Relaxed point defects in PbIn2O5 (Cmcm)

Each is one defect in a periodic cell, named by the atoms that it adds and removes. Nearby atoms may have rearranged, and its site needn't be the most stable one. Unless it was free, the lattice is the bulk crystal's, which may come from another functional.

One interstitial In atom (In21O50Pb10, charge +3), loosely relaxed in r2SCAN:
81
Lattice="0 0 -10.7618 0 10.8701 0 10.2217 5.435 0" pbc="T T T"
In 2.046 3.929 -10.089
In 6.16 3.92 -10.115
In 4.157 9.309 -10.1
In 8.155 9.359 -10.113
In 10.158 14.743 -10.103
O 4.104 3.25 -9.955
O 10.209 8.685 -9.954
O 6.144 8.663 -9.947
O 8.171 14.099 -9.948
O 6.231 5.933 -9.581
O 2.038 6.012 -9.641
O 2.047 9.04 -9.599
O 8.048 11.371 -9.584
O 0.393 0.488 -9.426
O 3.693 11.357 -9.43
O 2.046 2.895 -8.078
Pb 2.044 7.364 -8.079
Pb 6.137 7.37 -8.079
Pb 10.147 7.572 -8.077
O 4.119 8.236 -8.078
O 8.153 8.318 -8.079
In 2.046 10.686 -8.077
Pb 8.174 12.805 -8.082
Pb 4.163 13.006 -8.079
O 10.193 13.674 -8.082
O 6.158 13.751 -8.08
O 0.396 0.485 -6.728
O 3.7 11.356 -6.73
O 6.273 5.936 -6.576
O 2.043 9.036 -6.556
O 8.122 11.369 -6.58
O 2.066 6.01 -6.519
O 4.103 3.252 -6.204
O 6.142 8.663 -6.211
O 10.207 8.683 -6.199
O 8.168 14.096 -6.212
In 2.044 3.928 -6.067
In 4.154 9.306 -6.055
In 10.154 14.744 -6.056
In 6.159 3.923 -6.046
In 8.152 9.356 -6.043
In 0.025 1.511 -4.702
In 6.14 6.923 -4.675
In 4.067 12.381 -4.705
In 8.178 12.36 -4.678
O 2.046 2.161 -4.584
In 2.047 6.874 -4.565
O 0.054 7.63 -4.574
O 4.042 7.628 -4.573
O 8.195 7.583 -4.567
O 6.12 13.016 -4.574
O 2.012 4.869 -4.16
O 6.001 4.904 -4.166
O 8.237 10.342 -4.162
O 4.196 10.367 -4.225
O 10.084 15.804 -4.226
O 0.022 2.521 -2.696
O 4.068 2.521 -2.7
Pb 2.046 3.384 -2.698
Pb 6.099 3.421 -2.7
O 6.129 8.001 -2.695
O 2.048 8.099 -2.699
Pb 4.131 8.927 -2.697
Pb 8.213 8.857 -2.696
O 8.185 13.439 -2.699
Pb 10.187 14.363 -2.699
O 2.059 4.868 -1.235
O 6.044 4.904 -1.233
O 8.312 10.341 -1.231
O 4.224 10.368 -1.169
O 10.121 15.803 -1.17
O 2.045 2.161 -0.812
In 2.044 6.873 -0.834
O 0.051 7.628 -0.823
O 4.038 7.629 -0.82
O 8.193 7.582 -0.823
O 6.117 13.016 -0.828
In 0.024 1.512 -0.691
In 6.136 6.923 -0.72
In 4.065 12.38 -0.693
In 8.173 12.358 -0.724

O in place of one Pb atom (In20O51Pb9, charge +2, atomic moments summing to 1.6 μB), loosely relaxed in r2SCAN:
80
Lattice="0 0 -10.7618 0 10.8701 0 10.2217 5.435 0" pbc="T T T"
O 0.01 3.38 -10.114
In 6.162 3.918 -10.067
In 0.007 9.217 -10.058
In 4.084 9.359 -10.069
O 4.153 3.237 -10.02
In 2.139 3.942 -10.042
O 6.099 8.677 -10.01
In 8.119 9.37 -9.995
O 2.055 8.707 -9.925
O 8.184 14.138 -9.916
O 1.933 5.971 -9.589
O 4.024 11.388 -9.562
O 7.995 11.413 -9.58
O 6.053 5.947 -9.548
O 10.21 5.914 -9.221
O 2.155 3.011 -8.093
O 10.204 6.627 -8.071
Pb 2.089 7.395 -8.08
Pb 6.165 7.448 -8.07
O 0.002 8.224 -8.074
O 4.116 8.3 -8.079
O 8.069 8.447 -8.053
Pb 8.136 12.83 -8.068
Pb 4.058 12.883 -8.081
O 6.108 13.732 -8.067
O 0.014 0.477 -6.921
O 6.209 5.95 -6.589
O 2.235 5.977 -6.568
O 4.158 11.382 -6.601
O 8.293 11.405 -6.56
In 2.104 3.934 -6.15
O 2.041 8.703 -6.231
O 8.171 14.138 -6.221
O 4.124 3.236 -6.138
In 6.141 3.922 -6.077
O 6.07 8.67 -6.126
In 4.061 9.355 -6.077
In 8.086 9.377 -6.102
In 10.217 14.651 -6.089
O 10.215 8.811 -6.037
In 0.002 1.57 -4.665
In 2.039 6.934 -4.665
In 6.133 6.972 -4.677
In 4.102 12.401 -4.688
In 8.193 12.379 -4.657
O 2.035 2.161 -4.59
O 8.194 7.604 -4.565
O 0.008 7.628 -4.531
O 4.063 7.606 -4.488
O 6.161 13.054 -4.515
O 10.207 15.836 -4.314
O 1.816 4.893 -4.22
O 6.068 4.943 -4.177
O 8.059 10.348 -4.168
O 4.005 10.374 -4.181
O 0.002 2.583 -2.692
O 4.075 2.592 -2.704
Pb 2.047 3.46 -2.708
Pb 6.135 3.463 -2.693
O 6.151 8.028 -2.681
O 2.009 8.093 -2.687
Pb 4.092 8.896 -2.692
Pb 8.177 8.896 -2.675
Pb 0.001 8.974 -2.692
O 8.216 13.527 -2.697
O 2.172 4.912 -1.215
O 6.214 4.937 -1.2
O 8.419 10.329 -1.163
O 4.164 10.374 -1.21
O 0.021 10.402 -1.07
O 4.062 7.618 -0.87
O 6.161 13.037 -0.898
O 10.217 13.064 -0.854
O 2.032 2.167 -0.819
O 8.188 7.594 -0.794
In 2.03 6.943 -0.731
In 6.121 6.967 -0.698
In 10.22 7.006 -0.72
In 4.094 12.406 -0.71
In 8.186 12.369 -0.722

O in place of one Pb atom (In20O51Pb9, charge -2), loosely relaxed in r2SCAN:
80
Lattice="0 0 -10.7618 0 10.8701 0 10.2217 5.435 0" pbc="T T T"
O 10.214 8.829 -10.324
In 6.111 3.949 -10.062
In 4.1 9.378 -10.069
O 4.093 3.273 -10.007
In 1.986 3.89 -10.022
O 6.119 8.713 -10.023
In 0.011 9.309 -10.038
In 8.225 9.349 -10.035
O 2.064 8.691 -9.934
O 8.172 14.177 -9.916
O 1.999 5.958 -9.567
O 8.24 11.42 -9.574
O 6.079 5.977 -9.544
O 4.214 11.403 -9.548
O 0.286 0.421 -9.255
O 2.124 2.988 -8.073
O 9.73 6.216 -8.078
Pb 2.082 7.406 -8.072
Pb 6.203 7.488 -8.075
O 0.004 8.243 -8.073
O 4.113 8.311 -8.074
O 8.055 8.494 -8.074
Pb 4.001 12.897 -8.075
Pb 8.138 12.864 -8.075
O 6.103 13.748 -8.074
O 0.27 0.421 -6.885
O 2.006 5.957 -6.579
O 6.077 5.978 -6.604
O 4.192 11.403 -6.599
O 8.233 11.421 -6.575
O 2.063 8.692 -6.21
O 8.171 14.175 -6.23
O 4.095 3.272 -6.142
In 1.988 3.889 -6.124
In 6.112 3.949 -6.084
O 6.119 8.712 -6.126
In 0.009 9.307 -6.107
In 4.101 9.378 -6.075
In 8.224 9.35 -6.114
O 10.215 8.833 -5.822
In 0.008 1.595 -4.779
In 2.04 6.927 -4.677
In 6.113 6.972 -4.694
In 4.117 12.403 -4.697
In 8.184 12.377 -4.675
O 2.077 2.113 -4.523
O 8.154 7.549 -4.53
O -0.001 7.637 -4.539
O 4.062 7.61 -4.526
O 6.166 13.06 -4.54
O 10.214 15.859 -4.272
O 2.176 4.908 -4.173
O 6.167 4.939 -4.178
O 4.027 10.371 -4.173
O 8.035 10.356 -4.168
O 0.002 2.587 -2.691
O 4.125 2.586 -2.692
Pb 2.043 3.431 -2.693
Pb 6.135 3.477 -2.693
O 6.112 8.03 -2.692
O 2.011 8.066 -2.693
Pb 4.089 8.903 -2.692
Pb 8.19 8.869 -2.693
Pb 0.008 8.991 -2.693
O 8.213 13.514 -2.693
O 2.17 4.908 -1.21
O 6.159 4.939 -1.206
O 4.004 10.37 -1.209
O 8.038 10.356 -1.218
O 10.208 15.858 -1.111
O 2.078 2.111 -0.864
O 8.154 7.547 -0.858
O 4.062 7.608 -0.859
O 0.001 7.639 -0.846
O 6.168 13.059 -0.846
In 2.041 6.927 -0.707
In 6.113 6.972 -0.691
In 4.119 12.403 -0.689
In 8.186 12.378 -0.711
In 0.009 1.594 -0.608

O in place of one Pb atom (In20O51Pb9, charge +1, atomic moments summing to 2.5 μB), loosely relaxed in r2SCAN:
80
Lattice="0 0 -10.7618 0 10.8701 0 10.2217 5.435 0" pbc="T T T"
O 0.012 3.384 -10.11
In 6.155 3.942 -10.071
In 0.008 9.215 -10.059
In 4.096 9.376 -10.074
O 4.151 3.245 -10.026
In 2.142 3.942 -10.04
O 6.104 8.684 -10.012
In 8.118 9.369 -9.998
O 2.057 8.712 -9.928
O 8.182 14.144 -9.914
O 1.951 5.974 -9.585
O 3.994 11.396 -9.564
O 8.021 11.413 -9.576
O 6.036 5.962 -9.549
O 10.193 5.919 -9.22
O 2.148 3.013 -8.092
O 10.208 6.632 -8.072
Pb 2.1 7.405 -8.082
Pb 6.168 7.433 -8.066
O 0.001 8.226 -8.074
O 4.117 8.311 -8.078
O 8.075 8.446 -8.055
Pb 8.124 12.84 -8.066
Pb 4.055 12.868 -8.081
O 6.108 13.746 -8.07
O 0.045 0.482 -6.927
O 2.205 5.979 -6.572
O 6.231 5.961 -6.583
O 4.188 11.397 -6.598
O 8.272 11.408 -6.563
O 2.043 8.709 -6.233
O 8.168 14.145 -6.219
O 4.12 3.248 -6.135
In 2.107 3.935 -6.147
In 6.129 3.941 -6.071
O 6.072 8.681 -6.119
In 4.069 9.377 -6.074
In 8.082 9.376 -6.107
In 10.217 14.649 -6.088
O 10.213 8.817 -6.039
In 0.001 1.573 -4.666
In 2.046 6.935 -4.667
In 6.124 6.951 -4.681
In 4.109 12.384 -4.691
In 8.186 12.378 -4.661
O 2.033 2.157 -4.589
O 8.192 7.597 -4.566
O 0.008 7.623 -4.541
O 4.063 7.595 -4.491
O 6.163 13.042 -4.514
O 10.202 15.836 -4.312
O 1.842 4.894 -4.213
O 6.043 4.929 -4.171
O 8.089 10.345 -4.17
O 3.973 10.363 -4.179
O 0.001 2.582 -2.693
O 4.073 2.582 -2.701
Pb 2.056 3.453 -2.707
Pb 6.13 3.468 -2.691
O 6.152 8.018 -2.683
O 2.001 8.085 -2.686
Pb 4.095 8.904 -2.693
Pb 8.168 8.888 -2.677
Pb 0.001 8.964 -2.693
O 8.224 13.517 -2.699
O 2.139 4.911 -1.215
O 6.249 4.927 -1.205
O 8.395 10.328 -1.17
O 4.184 10.364 -1.212
O 0.023 10.401 -1.073
O 4.061 7.607 -0.872
O 6.162 13.028 -0.892
O 2.031 2.162 -0.821
O 8.19 7.589 -0.796
O 10.216 13.059 -0.845
In 0 1.573 -0.72
In 2.038 6.944 -0.727
In 6.113 6.948 -0.695
In 4.099 12.387 -0.705
In 8.178 12.37 -0.718

O in place of one Pb atom (In20O51Pb9, charge -1, atomic moments summing to 0.9 μB), loosely relaxed in r2SCAN:
80
Lattice="0 0 -10.7618 0 10.8701 0 10.2217 5.435 0" pbc="T T T"
O 10.219 8.748 -10.259
In 6.112 3.955 -10.067
In 0.016 9.23 -10.084
In 4.114 9.388 -10.067
O 4.097 3.274 -10.016
In 1.983 3.886 -10.017
O 6.132 8.715 -10.013
In 8.24 9.342 -10.02
O 2.063 8.714 -9.928
O 8.179 14.177 -9.923
O 1.996 5.964 -9.569
O 8.243 11.418 -9.571
O 6.119 5.979 -9.545
O 4.161 11.411 -9.546
O 0.159 0.432 -9.2
O 2.135 2.994 -8.075
O 9.639 6.101 -8.073
Pb 2.093 7.411 -8.073
Pb 6.209 7.485 -8.074
O 0.007 8.28 -8.074
O 4.117 8.312 -8.074
O 8.094 8.446 -8.073
Pb 4.017 12.907 -8.073
Pb 8.139 12.863 -8.075
O 6.111 13.754 -8.074
O 0.154 0.433 -6.94
O 1.992 5.964 -6.579
O 6.114 5.98 -6.603
O 4.151 11.41 -6.6
O 8.242 11.418 -6.578
O 2.063 8.713 -6.217
O 8.179 14.176 -6.225
O 4.098 3.274 -6.133
In 1.984 3.887 -6.131
In 6.112 3.955 -6.08
O 6.131 8.715 -6.135
In 0.016 9.23 -6.062
In 8.24 9.343 -6.126
In 4.114 9.388 -6.078
O 10.219 8.751 -5.886
In 2.059 6.922 -4.674
In 6.108 6.975 -4.696
In 10.217 7.067 -4.665
In 4.121 12.409 -4.697
In 8.177 12.374 -4.674
O 2.076 2.111 -4.501
O 0.007 7.63 -4.533
O 4.06 7.621 -4.536
O 8.144 7.556 -4.498
O 6.174 13.062 -4.536
O 0.014 10.433 -4.292
O 2.143 4.907 -4.186
O 6.152 4.945 -4.178
O 4.064 10.378 -4.177
O 8.081 10.356 -4.185
O 0 2.643 -2.693
O 4.137 2.593 -2.692
Pb 2.084 3.45 -2.694
Pb 6.14 3.486 -2.693
O 6.092 8.039 -2.692
O 2.011 8.08 -2.693
Pb 4.087 8.917 -2.692
Pb 8.141 8.897 -2.693
Pb 0.013 8.987 -2.692
O 8.227 13.531 -2.693
O 2.132 4.906 -1.199
O 6.146 4.945 -1.206
O 4.055 10.377 -1.205
O 8.086 10.355 -1.199
O 0.015 10.433 -1.091
O 2.077 2.111 -0.884
O 0.008 7.631 -0.852
O 8.146 7.554 -0.889
O 6.175 13.061 -0.851
O 4.06 7.62 -0.848
In 2.059 6.922 -0.712
In 6.11 6.975 -0.69
In 10.218 7.066 -0.722
In 4.122 12.409 -0.689
In 8.178 12.373 -0.713

O in place of one In atom (In19O51Pb10, charge +1, atomic moments summing to 1.7 μB), loosely relaxed in r2SCAN:
80
Lattice="0 0 -10.7618 0 10.8701 0 10.2217 5.435 0" pbc="T T T"
In 6.121 3.934 -10.069
In 2.075 3.955 -10.078
In 4.096 9.38 -10.072
In 8.127 9.41 -10.073
O 6.1 8.693 -9.951
O 10.215 8.755 -9.957
In 0.005 9.385 -10.008
O 4.103 3.266 -9.927
O 2.061 8.715 -9.922
O 8.174 14.161 -9.907
O 6.254 5.951 -9.573
O 4.204 11.396 -9.564
O 2.172 5.984 -9.54
O 8.29 11.424 -9.522
O 0.065 0.557 -9.385
O 2.094 2.859 -8.097
Pb 6.104 7.391 -8.086
Pb 2.058 7.45 -8.053
Pb 10.201 7.577 -8.093
O 8.1 8.325 -8.129
Pb 4.108 12.84 -8.069
O 4.108 8.323 -8.049
O 0.008 8.365 -8.021
Pb 8.18 12.898 -8.047
O 6.127 13.749 -8.049
O 5.885 5.911 -6.617
O 2.025 5.986 -6.568
O 4.04 11.372 -6.584
O 7.963 11.441 -6.562
O 10.208 8.932 -6.498
O 9.452 6.024 -6.41
O 4.079 3.231 -6.158
O 2.053 8.724 -6.208
In 8.16 9.424 -6.214
O 8.189 14.138 -6.183
In 2.038 3.95 -6.147
In 6.141 3.904 -6.069
O 6.168 8.622 -6.138
In 4.113 9.351 -6.071
In 0.005 9.286 -5.95
O 9.474 6.667 -5.165
O 8.33 7.362 -4.951
In 6.016 6.887 -4.727
In 4.14 12.35 -4.677
O 2.08 2.197 -4.64
In 2.018 6.912 -4.643
In 8.175 12.333 -4.63
O 4.038 7.599 -4.524
O 10.206 12.947 -4.546
O 6.157 13.029 -4.516
O 2.11 4.845 -4.201
O 6.285 4.905 -4.187
O 8.252 10.219 -4.241
O 4.257 10.331 -4.178
O 0.285 10.281 -4.138
O 6.281 7.966 -2.834
O 4.057 2.576 -2.717
Pb 1.987 3.442 -2.662
Pb 6.136 3.451 -2.683
O 2.055 7.996 -2.663
Pb 4.108 8.885 -2.692
O 8.198 13.456 -2.668
Pb 0.025 8.92 -2.621
Pb 8.253 8.93 -2.618
O 10.205 8.119 -2.519
O 2.023 4.948 -1.207
O 6.048 4.926 -1.217
O 4.007 10.359 -1.217
O 8.019 10.423 -1.195
O 10.148 15.837 -1.093
O 4.148 7.613 -0.892
O 2.066 2.181 -0.797
O 0.02 7.649 -0.799
O 8.168 7.647 -0.781
O 6.135 13.061 -0.833
In 6.169 6.944 -0.71
In 2.077 6.967 -0.686
In 4.101 12.389 -0.7
In 8.193 12.432 -0.661
In 0.007 1.551 -0.644

O in place of one In atom (In19O51Pb10, charge -1), loosely relaxed in r2SCAN:
80
Lattice="0 0 -10.7618 0 10.8701 0 10.2217 5.435 0" pbc="T T T"
In 2.067 3.913 -10.079
In 6.152 3.929 -10.07
In 0.04 9.389 -10.061
In 4.109 9.371 -10.066
In 8.189 9.343 -10.05
O 0.009 3.262 -9.88
O 4.122 3.266 -9.937
O 2.081 8.696 -9.94
O 6.116 8.695 -9.925
O 8.203 14.147 -9.939
O 5.906 5.946 -9.563
O 1.908 5.957 -9.593
O 9.923 5.958 -9.604
O 3.972 11.385 -9.546
O 8.076 11.374 -9.516
O 2.083 2.874 -8.093
Pb 2.058 7.392 -8.072
Pb 6.131 7.397 -8.07
O 8.131 8.239 -8.091
O 0.018 8.261 -8.109
Pb 4.07 12.858 -8.06
Pb 8.179 12.875 -8.079
O 6.139 13.725 -8.088
Pb 0.055 1.918 -8.009
O 4.113 8.304 -8.03
O 0.757 11.178 -6.946
O 2.218 5.932 -6.59
O 6.318 5.931 -6.584
O 4.368 11.388 -6.578
O 8.32 11.423 -6.567
O 10.18 8.811 -6.433
O 8.178 14.16 -6.278
O 4.087 3.275 -6.244
O 2.037 8.674 -6.197
In 8.209 9.383 -6.172
In 10.207 14.906 -6.195
In 6.115 3.902 -6.089
O 6.189 8.643 -6.104
In 4.087 9.38 -6.07
In 1.968 3.893 -6.022
In 6.078 6.895 -4.68
In 2.019 6.99 -4.706
In 4.093 12.42 -4.687
In 8.194 12.376 -4.683
O 6.169 13.043 -4.563
O 10.194 13.281 -4.582
O 2.151 2.319 -4.52
O 9.486 6.473 -4.548
O 4.07 7.626 -4.547
O 9.3 5.072 -4.352
O 8.265 7.218 -4.309
O 5.845 4.887 -4.181
O 1.699 5.021 -4.167
O 8.127 10.264 -4.224
O 3.927 10.38 -4.179
O 6.168 8.026 -2.766
Pb 6.123 3.448 -2.681
Pb 2.011 3.468 -2.732
O 2.011 8.075 -2.704
Pb 4.096 8.913 -2.701
O 8.176 13.421 -2.698
Pb 10.171 14.405 -2.69
O 4.137 2.571 -2.646
Pb 8.24 8.893 -2.641
O 0.004 2.847 -2.366
O 0.198 10.422 -1.25
O 2.268 4.925 -1.232
O 6.349 4.934 -1.219
O 4.254 10.365 -1.206
O 8.174 10.388 -1.177
O 4.087 7.615 -0.881
O 2.071 2.176 -0.785
O 8.119 7.624 -0.782
O 6.154 13.061 -0.799
O 10.212 13.094 -0.833
In 2.025 6.948 -0.733
In 6.114 6.951 -0.702
In 10.216 7.023 -0.652
In 4.091 12.401 -0.684
In 8.177 12.396 -0.657

O in place of one In atom (In19O51Pb10, charge +2, atomic moments summing to 0.8 μB), loosely relaxed in r2SCAN:
80
Lattice="0 0 -10.7618 0 10.8701 0 10.2217 5.435 0" pbc="T T T"
In 6.104 3.941 -10.066
In 2.066 3.951 -10.085
In 4.1 9.389 -10.065
In 8.122 9.402 -10.076
O 10.208 8.764 -9.965
In 0.002 9.373 -10.022
O 4.091 3.266 -9.922
O 2.065 8.714 -9.925
O 6.097 8.691 -9.947
O 8.159 14.163 -9.903
O 6.222 5.955 -9.578
O 4.105 11.403 -9.565
O 2.161 5.973 -9.539
O 8.189 11.411 -9.5
O 0.045 0.55 -9.416
O 2.072 2.855 -8.087
Pb 2.068 7.447 -8.066
Pb 6.098 7.388 -8.087
Pb 10.199 7.581 -8.115
O 0.001 8.336 -8.05
O 8.099 8.308 -8.129
Pb 4.09 12.847 -8.069
Pb 8.15 12.912 -8.053
O 4.109 8.33 -8.036
O 6.107 13.765 -8.035
O 5.874 5.921 -6.607
O 2.006 6.01 -6.56
O 4.155 11.386 -6.581
O 10.18 8.899 -6.483
O 8.015 11.476 -6.542
O 9.535 6.004 -6.4
O 2.042 8.758 -6.215
In 8.154 9.453 -6.245
O 8.191 14.174 -6.188
O 4.049 3.247 -6.131
In 6.124 3.912 -6.065
In 2 3.968 -6.14
O 6.192 8.616 -6.116
In 0.001 9.283 -6.053
In 4.118 9.362 -6.07
O 9.551 6.602 -5.119
O 8.434 7.241 -4.859
O 2.083 2.212 -4.66
In 5.982 6.886 -4.719
In 4.146 12.356 -4.676
In 2.012 6.929 -4.636
In 8.17 12.34 -4.612
O 4.022 7.618 -4.515
O 6.16 13.049 -4.503
O 10.202 13.063 -4.514
O 8.283 10.212 -4.253
O 2.015 4.875 -4.197
O 6.331 4.92 -4.182
O 0.575 10.267 -4.175
O 4.188 10.34 -4.178
O 6.293 7.973 -2.85
O 4.039 2.587 -2.725
Pb 1.968 3.443 -2.676
Pb 6.11 3.463 -2.679
O 2.034 8.013 -2.656
Pb 4.124 8.899 -2.688
O 8.202 13.45 -2.664
O 10.202 8.055 -2.581
Pb 0.012 8.84 -2.58
Pb 8.272 8.932 -2.619
O 2.04 4.94 -1.214
O 6.094 4.928 -1.216
O 4.058 10.362 -1.212
O 8.054 10.423 -1.197
O 10.122 15.808 -1.149
O 4.148 7.609 -0.91
O 2.043 2.177 -0.807
O 0.01 7.609 -0.75
O 8.174 7.646 -0.786
O 6.117 13.066 -0.842
In 0.002 1.537 -0.656
In 6.171 6.948 -0.718
In 2.087 6.953 -0.677
In 4.077 12.394 -0.703
In 8.16 12.422 -0.633

Pb in place of one O atom (In20O49Pb11, charge +2), loosely relaxed in r2SCAN:
80
Lattice="0 0 -10.7618 0 10.8701 0 10.2217 5.435 0" pbc="T T T"
O 0.052 3.256 -10.162
In 6.095 3.913 -10.151
In 2.09 3.968 -10.158
In 0.018 9.12 -10.066
In 8.226 9.314 -10.097
In 4.073 9.425 -10.114
O 4.109 3.255 -10.025
O 6.117 8.749 -9.991
O 2.059 8.689 -9.946
O 8.16 14.097 -9.927
O 1.837 5.975 -9.61
O 7.99 11.34 -9.585
O 3.78 11.43 -9.594
O 6.158 5.973 -9.517
Pb 0.311 1.905 -8.218
O 2.192 3.087 -8.122
Pb 2.043 7.389 -8.079
Pb 6.034 7.594 -8.125
O 8.154 8.211 -8.126
O 4.04 8.376 -8.098
Pb 8.134 12.758 -8.076
Pb 4.097 12.881 -8.109
O 10.206 13.704 -8.072
O 6.127 13.761 -8.092
Pb 8.209 5.297 -7.907
O 6.414 5.926 -6.677
O 2.324 5.975 -6.586
O 4.26 11.401 -6.627
O 8.41 11.387 -6.557
O 9.986 5.784 -6.473
O 0.038 3.17 -6.317
O 8.152 14.259 -6.33
O 4.065 3.236 -6.17
O 2.047 8.677 -6.207
O 6.115 8.686 -6.227
In 8.227 9.304 -6.155
In 2.026 3.957 -6.102
In 4.066 9.391 -6.072
In 6.038 3.873 -6.007
In 0.056 9.26 -5.883
In 0.003 1.535 -4.717
In 2.079 6.954 -4.672
In 6.151 6.969 -4.702
In 4.104 12.384 -4.705
O 2.046 2.182 -4.589
O 4.109 7.629 -4.558
O 8.178 7.607 -4.591
In 8.207 12.331 -4.624
O 6.195 13.054 -4.564
O 10.215 13.047 -4.51
O 1.781 4.947 -4.216
O 5.966 4.958 -4.196
O 7.96 10.316 -4.249
O 3.903 10.376 -4.192
O 0.018 10.395 -3.997
O 4.12 2.604 -2.756
Pb 2.078 3.485 -2.764
O 10.206 8.078 -2.776
Pb 6.138 3.483 -2.708
O 6.133 8.015 -2.709
O 2.045 8.054 -2.676
Pb 4.11 8.914 -2.71
Pb 8.143 8.905 -2.736
O 8.191 13.484 -2.672
Pb 0.007 8.939 -2.567
O 2.328 4.944 -1.281
O 6.257 4.952 -1.226
O 8.335 10.347 -1.244
O 4.279 10.389 -1.245
O 2.056 2.183 -0.951
In 0.004 1.641 -0.875
O 8.162 7.6 -0.855
O 0.002 10.453 -0.877
O 10.212 13.023 -0.85
O 6.121 13.058 -0.866
O 4.098 7.65 -0.829
In 4.071 12.401 -0.756
In 2.094 6.938 -0.743
In 6.121 6.971 -0.709
In 8.113 12.338 -0.731

Pb in place of one O atom (In20O49Pb11, charge +4), relaxed in r2SCAN:
80
Lattice="0 0 -10.7618 0 10.8701 0 10.2217 5.435 0" pbc="T T T"
In 4.153 9.283 -10.164
In 2.016 3.875 -10.1
In 6.141 3.94 -10.118
In 8.123 9.333 -10.128
In 10.171 14.476 -10.136
O 10.172 8.408 -9.959
O 6.134 8.636 -9.955
O 8.142 14.046 -9.986
O 4.079 3.246 -9.944
O 2.044 8.782 -9.835
O 2.143 5.924 -9.614
O 6.454 5.943 -9.599
O 8.446 11.332 -9.607
O 3.943 11.349 -9.5
Pb 1.964 10.761 -8.172
O 2.017 2.933 -8.062
Pb 2.062 7.327 -8.086
Pb 6.104 7.356 -8.096
O 4.082 8.26 -8.108
O 8.119 8.405 -8.057
Pb 8.175 12.775 -8.1
Pb 4.22 12.985 -8.096
O 10.193 13.669 -8.103
O 6.193 13.781 -8.104
Pb 10.124 7.739 -7.929
O 10.199 6.016 -6.71
O 3.684 11.375 -6.744
O 5.873 5.933 -6.597
O 2.005 9.067 -6.578
O 7.808 11.422 -6.575
O 1.87 6.035 -6.493
O 4.127 3.231 -6.229
O 6.109 8.651 -6.23
O 8.183 14.115 -6.221
In 6.179 3.945 -6.054
In 2.109 3.979 -6.053
O 10.202 8.851 -6.128
In 4.131 9.333 -6.078
In 8.079 9.434 -6.031
In 10.148 14.768 -6.012
In 6.068 6.94 -4.704
In 10.18 7.013 -4.7
In 4.048 12.4 -4.703
In 8.14 12.427 -4.679
O 2.016 2.203 -4.611
O 0.026 7.674 -4.568
O 3.978 7.676 -4.607
O 8.136 7.655 -4.598
In 1.999 6.89 -4.54
O 6.093 13.078 -4.548
O 4.251 10.397 -4.253
O 6.35 4.947 -4.171
O 0.036 10.422 -4.157
O 8.366 10.425 -4.169
O 2.379 4.911 -4.146
O 10.212 8.064 -2.761
O 4.052 2.543 -2.695
Pb 2.06 3.434 -2.711
Pb 6.087 3.472 -2.709
O 6.078 8.007 -2.746
O 2.025 8.082 -2.671
Pb 4.087 8.938 -2.738
Pb 8.112 8.92 -2.749
O 8.18 13.501 -2.686
Pb 10.196 14.384 -2.665
O 1.753 4.86 -1.217
O 5.846 4.918 -1.227
O 7.905 10.328 -1.233
O 4.04 10.358 -1.221
O 10.183 15.817 -0.968
In 10.194 6.99 -0.913
O 0.021 7.555 -0.907
O 4.071 7.603 -0.854
O 8.168 7.603 -0.925
O 2.021 2.136 -0.819
In 2.084 6.864 -0.783
In 6.134 6.921 -0.753
In 8.132 12.331 -0.76
O 6.11 13.048 -0.837
In 4.083 12.37 -0.715

Pb in place of one O atom (In20O49Pb11, charge +6), relaxed in r2SCAN:
80
Lattice="0 0 -10.7618 0 10.8701 0 10.2217 5.435 0" pbc="T T T"
In 4.171 9.312 -10.158
In 2.06 3.912 -10.124
In 6.168 3.933 -10.113
In 8.115 9.351 -10.121
In 10.136 14.592 -10.093
O 4.102 3.231 -9.952
O 10.2 8.518 -10.011
O 6.124 8.639 -9.941
O 8.156 14.064 -9.937
O 1.911 5.994 -9.685
O 6.302 5.941 -9.577
O 1.997 9.149 -9.638
O 7.914 11.352 -9.589
O 3.713 11.382 -9.428
O 2.013 2.927 -8.069
Pb 2.053 7.273 -8.086
Pb 6.085 7.363 -8.081
O 0.008 8.121 -8.097
O 4.028 8.29 -8.106
O 8.136 8.378 -8.07
Pb 2.229 10.62 -8.063
Pb 8.161 12.739 -8.072
Pb 4.188 13.077 -8.061
O 6.174 13.767 -8.066
Pb 10.133 7.725 -8.047
O 0.178 0.188 -7.862
O 3.752 11.369 -6.719
O 5.99 5.955 -6.561
O 2.099 6.011 -6.475
O 2.016 9.095 -6.524
O 8.403 11.359 -6.538
O 6.108 8.664 -6.255
O 8.16 14.093 -6.261
O 4.088 3.251 -6.171
O 10.189 8.575 -6.113
In 10.132 14.669 -6.106
In 2.043 3.936 -6.022
In 6.173 3.949 -6.041
In 4.151 9.276 -5.977
In 8.083 9.38 -6.009
In 6.086 6.927 -4.654
In 4.084 12.404 -4.656
In 8.178 12.39 -4.664
O 2.027 2.154 -4.579
O 0.04 7.688 -4.568
O 6.126 13.058 -4.582
In 2.009 6.884 -4.528
In 10.169 7.045 -4.53
O 3.999 7.631 -4.549
O 8.124 7.646 -4.537
O 10.18 15.872 -4.358
O 6.288 4.928 -4.158
O 4.1 10.392 -4.209
O 1.833 4.886 -4.147
O 7.888 10.396 -4.149
O 4.076 2.57 -2.711
Pb 2.069 3.414 -2.705
Pb 6.123 3.464 -2.697
O 6.043 8.009 -2.682
O 10.196 8.124 -2.703
O 2.005 8.151 -2.698
Pb 4.08 8.96 -2.681
Pb 8.067 8.951 -2.684
O 8.213 13.497 -2.694
Pb 10.177 14.442 -2.709
O 2.218 4.861 -1.238
O 5.955 4.915 -1.217
O 4.241 10.413 -1.175
O 8.436 10.36 -1.199
O 10.164 15.853 -1.038
In 2.011 6.856 -0.888
In 10.164 7.03 -0.886
O 0.038 7.639 -0.852
O 8.123 7.619 -0.882
O 6.122 13.046 -0.858
O 2.017 2.141 -0.823
O 3.977 7.656 -0.801
In 6.083 6.916 -0.722
In 4.075 12.421 -0.745
In 8.148 12.358 -0.731
